Relaxed structures from a DFT study of vanadium on W's site in free-standing monolayer 2H-WSe2

They can include metastable forms and reference structures, such as a clean host or a free molecule. Learned potentials proposed many of the starting structures, and made any amorphous part.

A slab (Se72VW35, charge -1), relaxed in HSE06:
108
Lattice="19.7233 0 0 -9.8616 17.0809 0 0 0 19" pbc="T T F"
Se 3.286 1.896 7.842
Se 6.573 1.896 7.845
Se 9.86 1.897 7.842
Se 13.15 1.897 7.838
Se 16.439 1.898 7.836
Se -1.64 4.742 7.837
Se 1.64 4.739 7.84
Se 4.927 4.743 7.845
Se 8.216 4.744 7.844
Se 11.505 4.745 7.842
Se 14.794 4.746 7.841
Se -3.286 7.592 7.842
Se 0 7.59 7.843
Se 3.286 7.589 7.843
Se 6.573 7.591 7.843
Se 9.861 7.592 7.844
Se 13.149 7.593 7.843
Se -4.931 10.44 7.843
Se -1.644 10.438 7.842
Se 1.643 10.437 7.84
Se 4.931 10.438 7.84
Se 8.217 10.44 7.842
Se 11.506 10.441 7.844
Se -6.575 13.29 7.84
Se -3.288 13.285 7.844
Se -0.001 13.284 7.84
Se 3.288 13.285 7.838
Se 6.578 13.29 7.834
Se 9.864 13.288 7.838
Se -4.935 16.13 7.841
Se -1.646 16.131 7.842
Se 1.644 16.131 7.838
Se 4.937 16.131 7.832
Se 0.001 1.855 7.875
Se -8.253 16.153 7.876
Se 8.258 16.154 7.872
V 0.001 0 9.499
W 3.292 0.002 9.504
W 16.432 0.002 9.495
W 1.648 2.847 9.503
W 4.93 2.845 9.505
W 8.218 2.845 9.504
W 11.506 2.845 9.5
W 14.794 2.846 9.498
W 18.076 2.849 9.499
W -3.283 5.694 9.501
W -0.001 5.692 9.502
W 3.282 5.692 9.504
W 6.572 5.693 9.505
W 9.861 5.694 9.504
W 13.15 5.694 9.502
W -4.93 8.542 9.503
W -1.643 8.541 9.503
W 1.643 8.541 9.502
W 4.929 8.541 9.502
W 8.217 8.541 9.503
W 11.506 8.542 9.503
W -6.573 11.391 9.504
W -3.286 11.387 9.504
W 0 11.387 9.501
W 3.287 11.387 9.499
W 6.572 11.391 9.499
W 9.861 11.39 9.501
W -4.931 14.234 9.504
W -1.642 14.233 9.502
W 1.644 14.233 9.498
W 4.932 14.235 9.496
W 8.219 14.229 9.497
W 11.505 14.229 9.502
W -3.289 17.077 9.504
W 0 17.079 9.501
W 3.29 17.077 9.497
Se -0.002 1.852 11.125
Se -8.256 16.153 11.128
Se 8.256 16.154 11.121
Se 3.284 1.895 11.165
Se 6.573 1.895 11.164
Se 9.863 1.896 11.162
Se 13.152 1.895 11.158
Se 16.438 1.895 11.159
Se -1.641 4.739 11.164
Se 1.638 4.739 11.166
Se 4.927 4.743 11.164
Se 8.217 4.744 11.164
Se 11.507 4.743 11.162
Se 14.795 4.743 11.16
Se -3.286 7.59 11.163
Se 0 7.59 11.163
Se 3.285 7.59 11.163
Se 6.573 7.593 11.163
Se 9.861 7.593 11.163
Se 13.15 7.592 11.163
Se -4.931 10.44 11.164
Se -1.642 10.438 11.164
Se 1.645 10.439 11.162
Se 4.931 10.441 11.161
Se 8.216 10.443 11.161
Se 11.504 10.442 11.162
Se -6.577 13.29 11.167
Se -3.287 13.285 11.163
Se 0.003 13.285 11.162
Se 3.29 13.287 11.158
Se 6.576 13.292 11.16
Se 9.86 13.289 11.162
Se -4.936 16.131 11.168
Se -1.643 16.131 11.163
Se 1.647 16.131 11.159
Se 4.937 16.131 11.159

A slab (Se72VW35, charge -2, net moment 1 μB), relaxed in r2SCAN+rVV10:
108
Lattice="19.7951 0 0 -9.8975 17.143 0 0 0 19" pbc="T T F"
Se 3.298 1.904 7.835
Se 6.597 1.902 7.84
Se 9.898 1.903 7.836
Se 13.198 1.903 7.84
Se 16.498 1.904 7.834
Se -1.646 4.764 7.834
Se 1.647 4.764 7.834
Se 4.945 4.762 7.841
Se 8.247 4.761 7.84
Se 11.549 4.761 7.839
Se 14.85 4.762 7.84
Se -3.296 7.621 7.838
Se 0 7.621 7.836
Se 3.297 7.621 7.838
Se 6.597 7.62 7.837
Se 9.898 7.622 7.839
Se 13.199 7.619 7.837
Se -4.946 10.478 7.839
Se -1.648 10.477 7.837
Se 1.649 10.477 7.837
Se 4.947 10.478 7.838
Se 8.246 10.479 7.841
Se 11.55 10.478 7.841
Se -6.595 13.336 7.834
Se -3.297 13.332 7.837
Se 0 13.333 7.836
Se 3.298 13.333 7.836
Se 6.596 13.336 7.833
Se 9.898 13.334 7.833
Se -4.95 16.188 7.834
Se -1.65 16.188 7.839
Se 1.65 16.188 7.839
Se 4.95 16.188 7.833
Se 0.001 1.879 7.871
Se -8.272 16.204 7.873
Se 8.272 16.204 7.872
V -0.001 0.003 9.5
W 3.317 0.008 9.5
W 9.898 0.001 9.5
W 16.478 0.008 9.5
W 1.666 2.871 9.5
W 4.944 2.854 9.5
W 8.251 2.854 9.5
W 11.545 2.854 9.5
W 14.852 2.854 9.5
W 18.13 2.871 9.5
W -3.292 5.719 9.5
W 0 5.719 9.5
W 3.292 5.719 9.5
W 6.597 5.717 9.5
W 9.898 5.716 9.5
W 13.199 5.717 9.5
W -4.948 8.571 9.5
W -1.646 8.574 9.5
W 1.647 8.574 9.5
W 4.949 8.571 9.5
W 8.245 8.57 9.5
W 11.551 8.57 9.5
W -6.592 11.435 9.5
W -3.295 11.43 9.5
W 0 11.431 9.5
W 3.296 11.431 9.5
W 6.592 11.435 9.5
W 9.898 11.435 9.5
W -4.944 14.284 9.5
W -1.648 14.281 9.5
W 1.649 14.281 9.5
W 4.946 14.284 9.5
W 8.246 14.264 9.5
W 11.55 14.264 9.5
W -3.301 17.137 9.5
W 3.301 17.137 9.5
Se 0 1.879 11.129
Se -8.272 16.204 11.128
Se 8.272 16.204 11.128
Se 3.297 1.904 11.166
Se 6.597 1.902 11.16
Se 9.898 1.903 11.164
Se 13.199 1.903 11.16
Se 16.498 1.903 11.166
Se -1.646 4.764 11.167
Se 1.647 4.764 11.167
Se 4.945 4.762 11.16
Se 8.247 4.761 11.161
Se 11.549 4.761 11.161
Se 14.85 4.762 11.16
Se -3.296 7.621 11.162
Se 0 7.621 11.164
Se 3.297 7.621 11.163
Se 6.597 7.62 11.164
Se 9.898 7.622 11.162
Se 13.199 7.619 11.164
Se -4.947 10.478 11.162
Se -1.648 10.477 11.163
Se 1.649 10.477 11.163
Se 4.947 10.478 11.162
Se 8.246 10.479 11.159
Se 11.55 10.478 11.16
Se -6.595 13.337 11.167
Se -3.297 13.332 11.164
Se 0.001 13.333 11.164
Se 3.298 13.333 11.164
Se 6.595 13.337 11.167
Se 9.898 13.334 11.167
Se -4.949 16.188 11.167
Se -1.65 16.188 11.161
Se 1.651 16.188 11.161
Se 4.95 16.188 11.166

A slab (Se72VW35, charge -2, net moment 3 μB), relaxed in r2SCAN+rVV10:
108
Lattice="19.7951 0 0 -9.8975 17.143 0 0 0 19" pbc="T T F"
Se 3.296 1.898 7.835
Se 6.599 1.901 7.838
Se 9.9 1.901 7.836
Se 13.207 1.895 7.837
Se -1.646 4.841 7.759
Se 1.644 4.764 7.836
Se 4.944 4.759 7.84
Se 8.25 4.759 7.837
Se 11.556 4.756 7.841
Se 14.86 4.756 7.837
Se -3.301 7.63 7.841
Se 0.006 7.631 7.84
Se 3.299 7.621 7.835
Se 6.599 7.618 7.838
Se 9.9 7.617 7.837
Se 13.201 7.617 7.836
Se -4.944 10.478 7.832
Se -1.648 10.48 7.833
Se 1.646 10.478 7.831
Se 4.947 10.475 7.835
Se 8.248 10.48 7.84
Se 11.55 10.475 7.838
Se -6.589 13.324 7.836
Se -3.295 13.33 7.835
Se -0.003 13.329 7.833
Se 3.291 13.321 7.84
Se 6.594 13.337 7.836
Se 9.901 13.336 7.834
Se 4.881 16.148 7.759
Se -8.214 16.169 7.813
Se -4.937 16.185 7.835
Se -1.65 16.185 7.832
Se 1.638 16.185 7.84
Se -0.027 1.878 7.907
Se 16.544 1.876 7.897
Se 8.257 16.225 7.906
W 11.553 2.845 9.5
W 1.667 2.867 9.5
W 4.947 2.851 9.5
W 8.251 2.855 9.5
W 14.847 2.856 9.5
W -1.633 3.062 9.5
W -3.274 5.721 9.5
W -0.022 5.723 9.5
W 3.292 5.721 9.5
W 6.599 5.712 9.5
W 9.901 5.711 9.5
W 13.209 5.714 9.5
W -4.95 8.582 9.5
W -1.647 8.584 9.5
W 1.655 8.584 9.5
W 4.948 8.571 9.5
W 8.25 8.571 9.5
W 11.55 8.568 9.5
W -6.587 11.421 9.5
W -3.296 11.426 9.5
W -0.001 11.428 9.5
W 3.291 11.417 9.5
W 6.588 11.43 9.5
W 9.903 11.431 9.5
W -8.232 14.272 9.5
W -4.94 14.28 9.5
W -1.647 14.283 9.5
W 1.639 14.277 9.5
W 4.93 14.3 9.5
W 8.249 14.264 9.5
V -9.739 17.049 9.5
W 6.429 17.025 9.5
W -6.58 17.133 9.5
W -3.289 17.135 9.5
W -0.011 17.138 9.5
W 3.305 17.117 9.5
Se -0.027 1.878 11.094
Se 16.544 1.875 11.103
Se 8.257 16.225 11.093
Se 3.296 1.898 11.165
Se 6.599 1.901 11.162
Se 9.9 1.901 11.164
Se 13.207 1.895 11.162
Se -1.646 4.841 11.241
Se 1.644 4.764 11.164
Se 4.944 4.759 11.16
Se 8.25 4.759 11.163
Se 11.556 4.756 11.159
Se 14.86 4.756 11.163
Se -3.301 7.63 11.159
Se 0.006 7.632 11.16
Se 3.299 7.621 11.165
Se 6.599 7.618 11.162
Se 9.9 7.617 11.163
Se 13.201 7.617 11.164
Se -4.944 10.478 11.168
Se -1.648 10.48 11.167
Se 1.646 10.478 11.169
Se 4.947 10.475 11.165
Se 8.247 10.48 11.159
Se 11.55 10.475 11.162
Se -6.589 13.324 11.164
Se -3.295 13.33 11.165
Se -0.003 13.33 11.167
Se 3.291 13.321 11.159
Se 6.594 13.337 11.163
Se 9.901 13.336 11.166
Se 4.881 16.147 11.24
Se -8.214 16.169 11.186
Se -4.937 16.185 11.165
Se -1.65 16.185 11.168
Se 1.638 16.185 11.159

A slab (Se72VW35, charge +1, net moment 2 μB), relaxed in rev-vdW-DF2:
108
Lattice="19.8263 0 0 -9.9132 17.1701 0 0 0 19" pbc="T T F"
Se 3.302 1.906 7.819
Se 6.609 1.906 7.818
Se 9.913 1.907 7.816
Se 13.217 1.907 7.818
Se 16.524 1.906 7.818
Se -1.65 4.769 7.812
Se 1.65 4.77 7.811
Se 4.956 4.77 7.818
Se 8.261 4.769 7.818
Se 11.566 4.769 7.818
Se 14.87 4.77 7.818
Se -3.304 7.63 7.817
Se 0 7.63 7.819
Se 3.304 7.63 7.818
Se 6.608 7.631 7.816
Se 9.913 7.631 7.818
Se 13.218 7.631 7.816
Se -4.956 10.493 7.817
Se -1.652 10.493 7.816
Se 1.652 10.492 7.816
Se 4.956 10.493 7.817
Se 8.26 10.493 7.818
Se 11.566 10.493 7.818
Se -6.607 13.356 7.812
Se -3.305 13.354 7.819
Se 0 13.353 7.816
Se 3.305 13.354 7.819
Se 6.607 13.356 7.812
Se 9.913 13.357 7.818
Se -4.957 16.213 7.812
Se -1.653 16.215 7.818
Se 1.653 16.215 7.817
Se 4.957 16.214 7.812
Se 8.293 16.235 7.85
Se 0 1.871 7.85
Se -8.293 16.234 7.851
V -0.001 0 9.5
W 9.913 0 9.5
W -1.657 2.871 9.5
W 1.655 2.872 9.5
W 4.956 2.861 9.5
W 8.262 2.86 9.5
W 11.564 2.86 9.5
W 14.871 2.86 9.5
W -3.301 5.722 9.5
W 0 5.719 9.5
W 3.301 5.722 9.5
W 6.608 5.724 9.5
W 9.913 5.723 9.5
W 13.218 5.725 9.5
W -4.956 8.585 9.5
W -1.653 8.586 9.5
W 1.653 8.586 9.5
W 4.957 8.585 9.5
W 8.259 8.584 9.5
W 11.567 8.584 9.5
W -6.608 11.449 9.5
W -3.303 11.445 9.5
W 0 11.446 9.5
W 3.303 11.445 9.5
W 6.608 11.449 9.5
W 9.913 11.447 9.5
W -8.254 14.299 9.5
W -4.959 14.31 9.5
W -1.65 14.308 9.5
W 1.65 14.307 9.5
W 4.959 14.31 9.5
W 8.254 14.3 9.5
W -6.597 17.167 9.5
W -3.307 17.167 9.5
W 3.307 17.167 9.5
W 6.598 17.168 9.5
Se 0 1.871 11.15
Se -8.293 16.234 11.149
Se 8.293 16.234 11.15
Se 3.302 1.906 11.181
Se 6.609 1.906 11.182
Se 9.913 1.906 11.184
Se 13.217 1.907 11.182
Se 16.524 1.906 11.182
Se -1.65 4.769 11.188
Se 1.65 4.77 11.189
Se 4.956 4.77 11.182
Se 8.261 4.769 11.182
Se 11.566 4.769 11.182
Se 14.87 4.77 11.182
Se -3.304 7.63 11.183
Se 0 7.63 11.181
Se 3.304 7.631 11.182
Se 6.608 7.631 11.184
Se 9.913 7.631 11.182
Se 13.218 7.631 11.184
Se -4.956 10.493 11.183
Se -1.652 10.493 11.184
Se 1.652 10.492 11.184
Se 4.956 10.493 11.183
Se 8.26 10.493 11.182
Se 11.566 10.493 11.182
Se -6.607 13.356 11.188
Se -3.305 13.354 11.181
Se 0 13.353 11.184
Se 3.305 13.354 11.181
Se 6.607 13.356 11.188
Se 9.913 13.357 11.182
Se -4.957 16.213 11.189
Se -1.652 16.215 11.183
Se 1.653 16.215 11.182
Se 4.957 16.214 11.188

A slab (Se162VW80, charge +1, net moment 2 μB), relaxed in r2SCAN+rVV10:
243
Lattice="29.6926 0 0 -14.8463 25.7145 0 0 0 19" pbc="T T F"
Se 3.291 1.9 7.839
Se 6.599 1.906 7.835
Se 9.899 1.905 7.835
Se 13.197 1.906 7.835
Se 16.496 1.906 7.835
Se 19.793 1.905 7.832
Se 23.093 1.906 7.835
Se 26.401 1.9 7.838
Se -1.652 4.785 7.825
Se 1.652 4.786 7.825
Se 4.95 4.763 7.837
Se 8.249 4.763 7.836
Se 11.548 4.763 7.834
Se 14.846 4.762 7.834
Se 18.144 4.763 7.834
Se 21.444 4.763 7.836
Se 24.743 4.763 7.837
Se -3.302 7.627 7.835
Se 0 7.63 7.837
Se 3.303 7.627 7.835
Se 6.601 7.622 7.833
Se 9.899 7.619 7.834
Se 13.197 7.619 7.835
Se 16.496 7.619 7.835
Se 19.794 7.619 7.834
Se 23.092 7.622 7.833
Se -4.951 10.479 7.834
Se -1.651 10.482 7.833
Se 1.651 10.482 7.833
Se 4.951 10.479 7.834
Se 8.249 10.477 7.835
Se 11.548 10.476 7.834
Se 14.846 10.475 7.834
Se 18.144 10.476 7.834
Se 21.444 10.477 7.835
Se -6.599 13.334 7.834
Se -3.299 13.335 7.834
Se 0 13.335 7.834
Se 3.299 13.335 7.834
Se 6.599 13.334 7.834
Se 9.898 13.331 7.834
Se 13.196 13.332 7.835
Se 16.496 13.332 7.835
Se 19.795 13.331 7.834
Se -8.247 16.188 7.834
Se -4.948 16.189 7.834
Se -1.65 16.191 7.835
Se 1.65 16.191 7.835
Se 4.948 16.189 7.834
Se 8.247 16.188 7.834
Se 11.547 16.188 7.835
Se 14.846 16.187 7.833
Se 18.145 16.188 7.835
Se -9.894 19.041 7.832
Se -6.597 19.045 7.835
Se -3.298 19.047 7.835
Se 0 19.047 7.834
Se 3.298 19.047 7.835
Se 6.597 19.045 7.835
Se 9.894 19.041 7.832
Se 13.195 19.043 7.836
Se 16.498 19.043 7.837
Se -11.543 21.897 7.836
Se -8.243 21.899 7.835
Se -4.946 21.903 7.834
Se -1.65 21.905 7.835
Se 1.65 21.905 7.835
Se 4.946 21.903 7.832
Se 8.243 21.9 7.835
Se 11.544 21.897 7.836
Se 14.846 21.898 7.829
Se -9.882 24.751 7.827
Se -6.595 24.762 7.837
Se -3.297 24.762 7.834
Se 0 24.762 7.834
Se 3.297 24.762 7.834
Se 6.595 24.762 7.837
Se 9.882 24.752 7.827
Se 0 1.894 7.889
Se -13.207 24.768 7.873
Se 13.207 24.768 7.872
W 6.598 0.001 9.5
W 9.901 0 9.5
W 13.198 0 9.5
W 16.494 0 9.5
W 19.791 0.002 9.5
W 23.094 0.002 9.5
W -1.659 2.901 9.5
W 1.657 2.903 9.5
W 4.944 2.853 9.5
W 8.25 2.856 9.5
W 11.546 2.858 9.5
W 14.846 2.858 9.5
W 18.146 2.858 9.5
W 21.442 2.856 9.5
W 24.749 2.852 9.5
W -3.3 5.721 9.5
W 0 5.72 9.5
W 3.3 5.721 9.5
W 6.598 5.718 9.5
W 9.899 5.715 9.5
W 13.198 5.714 9.5
W 16.495 5.714 9.5
W 19.793 5.715 9.5
W 23.094 5.719 9.5
W -4.953 8.575 9.5
W -1.653 8.58 9.5
W 1.652 8.58 9.5
W 4.953 8.575 9.5
W 8.25 8.572 9.5
W 11.547 8.571 9.5
W 14.846 8.571 9.5
W 18.146 8.571 9.5
W 21.443 8.572 9.5
W -6.599 11.43 9.5
W -3.301 11.431 9.5
W 0 11.431 9.5
W 3.301 11.431 9.5
W 6.599 11.43 9.5
W 9.899 11.427 9.5
W 13.198 11.427 9.5
W 16.495 11.427 9.5
W 19.794 11.427 9.5
W -8.249 14.284 9.5
W -4.949 14.285 9.5
W -1.649 14.287 9.5
W 1.649 14.287 9.5
W 4.949 14.285 9.5
W 8.249 14.284 9.5
W 11.546 14.283 9.5
W 14.846 14.283 9.5
W 18.147 14.283 9.5
W -9.896 17.14 9.5
W -6.597 17.141 9.5
W -3.3 17.143 9.5
W 0 17.143 9.5
W 3.3 17.143 9.5
W 6.597 17.141 9.5
W 9.896 17.14 9.5
W 13.198 17.138 9.5
W 16.494 17.138 9.5
W -11.539 19.992 9.5
W -8.248 19.995 9.5
W -4.947 19.999 9.5
W -1.648 20 9.5
W 1.648 20 9.5
W 4.947 19.999 9.5
W 8.248 19.995 9.5
W 11.539 19.992 9.5
W 14.846 19.999 9.5
W 13.199 22.841 9.5
W 16.493 22.84 9.5
W -9.892 22.853 9.5
W -6.594 22.854 9.5
W -3.3 22.858 9.5
W 0 22.858 9.5
W 3.3 22.858 9.5
W 6.594 22.854 9.5
W 9.893 22.853 9.5
W -11.512 25.7 9.5
W 11.513 25.702 9.5
V 14.845 25.68 9.5
Se 0 1.894 11.111
Se -13.207 24.768 11.127
Se 13.207 24.768 11.128
Se 3.291 1.9 11.161
Se 6.599 1.906 11.165
Se 9.899 1.905 11.165
Se 13.197 1.906 11.165
Se 16.496 1.906 11.165
Se 19.793 1.905 11.168
Se 23.093 1.906 11.165
Se 26.401 1.9 11.162
Se -1.652 4.785 11.175
Se 1.652 4.786 11.175
Se 4.95 4.763 11.163
Se 8.249 4.763 11.164
Se 11.548 4.763 11.166
Se 14.846 4.762 11.166
Se 18.144 4.763 11.166
Se 21.444 4.763 11.164
Se 24.743 4.763 11.163
Se -3.302 7.627 11.165
Se 0 7.63 11.163
Se 3.303 7.627 11.165
Se 6.601 7.622 11.167
Se 9.899 7.619 11.166
Se 13.197 7.619 11.165
Se 16.496 7.619 11.165
Se 19.794 7.619 11.166
Se 23.092 7.622 11.167
Se -4.951 10.479 11.166
Se -1.651 10.482 11.167
Se 1.651 10.482 11.167
Se 4.951 10.479 11.166
Se 8.249 10.477 11.165
Se 11.548 10.476 11.166
Se 14.846 10.475 11.166
Se 18.144 10.476 11.166
Se 21.444 10.477 11.165
Se -6.599 13.334 11.166
Se -3.299 13.335 11.166
Se 0 13.335 11.166
Se 3.299 13.335 11.166
Se 6.599 13.334 11.166
Se 9.898 13.331 11.166
Se 13.196 13.332 11.165
Se 16.496 13.332 11.165
Se 19.795 13.331 11.166
Se -8.247 16.188 11.166
Se -4.948 16.189 11.166
Se -1.65 16.191 11.165
Se 1.65 16.191 11.165
Se 4.948 16.189 11.166
Se 8.247 16.188 11.166
Se 11.547 16.188 11.165
Se 14.846 16.187 11.167
Se 18.145 16.188 11.165
Se -9.894 19.041 11.168
Se -6.597 19.045 11.165
Se -3.298 19.047 11.165
Se 0 19.047 11.166
Se 3.298 19.047 11.165
Se 6.597 19.045 11.165
Se 9.894 19.041 11.168
Se 13.195 19.043 11.164
Se 16.498 19.043 11.163
Se -11.543 21.897 11.164
Se -8.243 21.899 11.165
Se -4.946 21.903 11.166
Se -1.65 21.905 11.165
Se 1.65 21.905 11.165
Se 4.946 21.903 11.168
Se 8.243 21.9 11.165
Se 11.544 21.897 11.164
Se 14.846 21.898 11.172
Se -9.882 24.751 11.173
Se -6.595 24.762 11.163
Se -3.297 24.762 11.166
Se 0 24.762 11.166
Se 3.297 24.762 11.166
Se 6.595 24.762 11.163
Se 9.882 24.752 11.173

A slab (Se72VW35, net moment 1 μB), relaxed in rev-vdW-DF2:
108
Lattice="19.8263 0 0 -9.9132 17.1701 0 0 0 19" pbc="T T F"
Se 3.304 1.909 7.816
Se 6.61 1.906 7.817
Se 9.912 1.906 7.818
Se 13.219 1.907 7.819
Se 16.531 1.903 7.826
Se -1.649 4.775 7.807
Se 1.65 4.768 7.816
Se 4.954 4.769 7.822
Se 8.261 4.77 7.819
Se 11.568 4.768 7.82
Se 14.872 4.768 7.819
Se -3.303 7.63 7.82
Se 0 7.63 7.821
Se 3.304 7.633 7.817
Se 6.609 7.631 7.819
Se 9.913 7.631 7.819
Se 13.219 7.633 7.818
Se -4.957 10.494 7.818
Se -1.652 10.495 7.818
Se 1.653 10.493 7.818
Se 4.955 10.492 7.817
Se 8.26 10.495 7.821
Se 11.568 10.493 7.818
Se -6.612 13.36 7.82
Se -3.304 13.354 7.817
Se -0.002 13.353 7.817
Se 3.305 13.355 7.82
Se 6.61 13.357 7.816
Se 9.912 13.353 7.815
Se -8.293 16.234 7.844
Se -4.963 16.216 7.819
Se -1.654 16.216 7.818
Se 1.654 16.215 7.82
Se 4.954 16.211 7.807
Se -0.001 1.869 7.855
Se 8.294 16.236 7.855
W 3.3 0.005 9.5
W 6.607 -0.001 9.5
W 9.913 -0.002 9.5
W -1.65 2.888 9.5
W 1.663 2.866 9.5
W 4.959 2.856 9.5
W 8.261 2.862 9.5
W 11.565 2.858 9.5
W 14.871 2.86 9.5
W -3.299 5.719 9.5
W -0.003 5.718 9.5
W 3.299 5.728 9.5
W 6.608 5.724 9.5
W 9.914 5.723 9.5
W 13.22 5.726 9.5
W -4.955 8.586 9.5
W -1.652 8.589 9.5
W 1.653 8.585 9.5
W 4.956 8.585 9.5
W 8.261 8.585 9.5
W 11.565 8.585 9.5
W -6.608 11.448 9.5
W -3.305 11.448 9.5
W 0.001 11.446 9.5
W 3.305 11.446 9.5
W 6.602 11.448 9.5
W 9.918 11.448 9.5
W -4.953 14.306 9.5
W -1.653 14.308 9.5
W 1.649 14.306 9.5
W 4.959 14.314 9.499
W 8.265 14.298 9.5
W 11.557 14.309 9.5
V -9.898 17.161 9.5
W 3.311 17.168 9.5
W 6.588 17.154 9.5
Se -0.001 1.869 11.144
Se 8.294 16.236 11.144
Se 3.304 1.909 11.184
Se 6.61 1.906 11.182
Se 9.912 1.906 11.181
Se 13.219 1.907 11.181
Se 16.531 1.903 11.174
Se -1.649 4.775 11.193
Se 1.65 4.767 11.184
Se 4.954 4.768 11.178
Se 8.261 4.77 11.181
Se 11.568 4.768 11.18
Se 14.871 4.768 11.181
Se -3.303 7.63 11.18
Se 0 7.63 11.179
Se 3.304 7.633 11.183
Se 6.609 7.631 11.181
Se 9.913 7.631 11.181
Se 13.218 7.633 11.182
Se -4.957 10.494 11.181
Se -1.652 10.495 11.182
Se 1.653 10.493 11.181
Se 4.955 10.492 11.183
Se 8.26 10.495 11.178
Se 11.568 10.493 11.182
Se -6.612 13.36 11.18
Se -3.303 13.354 11.183
Se -0.002 13.354 11.182
Se 3.305 13.355 11.179
Se 6.61 13.357 11.183
Se 9.912 13.353 11.185
Se -8.293 16.234 11.156
Se -4.963 16.216 11.181
Se -1.654 16.216 11.181
Se 1.654 16.215 11.179
Se 4.954 16.211 11.192
